Relaxed crystal structures

Sc4BiSe2 (Cmcm), relaxed in r2SCAN:
{"group": "Cmcm", "cell": {"a": 3.942, "b": 12.678, "c": 12.73}, "sites": [["Sc", "4a", 0, 0, 0], ["Sc", "4c", 0, 0.4301, 0.25], ["Sc", "8f", 0, 0.2627, 0.6226], ["Bi", "4c", 0, 0.1044, 0.25], ["Se", "8f", 0, 0.3659, 0.0564]]}

LaSc2Se4 (Cmcm), relaxed in r2SCAN:
{"group": "Cmcm", "cell": {"a": 3.981, "b": 12.804, "c": 13.352}, "sites": [["La", "4c", 0, 0.1192, 0.25], ["Sc", "8f", 0, 0.3713, 0.0624], ["Se", "4a", 0, 0, 0], ["Se", "4c", 0, 0.4449, 0.25], ["Se", "8f", 0, 0.2688, 0.6146]]}

La3Ni3Zn (Cmcm), relaxed in r2SCAN:
{"group": "Cmcm", "cell": {"a": 4.284, "b": 10.061, "c": 13.655}, "sites": [["La", "4c", 0, 0.0067, 0.25], ["La", "8f", 0, 0.2877, 0.1043], ["Ni", "4c", 0, 0.7034, 0.25], ["Ni", "8f", 0, 0.4286, 0.5829], ["Zn", "4a", 0, 0, 0]]}

La3Ni3Zn (Cmcm), relaxed in PBEsol:
{"group": "Cmcm", "cell": {"a": 4.215, "b": 10.07, "c": 13.31}, "sites": [["La", "4c", 0, 0.0069, 0.25], ["La", "8f", 0, 0.2881, 0.1043], ["Ni", "4c", 0, 0.7078, 0.25], ["Ni", "8f", 0, 0.4275, 0.585], ["Zn", "4a", 0, 0, 0]]}

W3NiB3 (Cmcm), relaxed in r2SCAN:
{"group": "Cmcm", "cell": {"a": 3.19, "b": 8.398, "c": 10.731}, "sites": [["W", "4c", 0, 0.0019, 0.25], ["W", "8f", 0, 0.2881, 0.1082], ["Ni", "4a", 0, 0, 0], ["B", "4c", 0, 0.7086, 0.25], ["B", "8f", 0, 0.4122, 0.6038]]}

Mo3Ni (Pm-3n), no spin, relaxed in r2SCAN:
{"group": "Pm-3n", "cell": {"a": 4.857}, "sites": [["Ni", "2a", 0, 0, 0], ["Mo", "6c", 0.25, 0, 0.5]]}
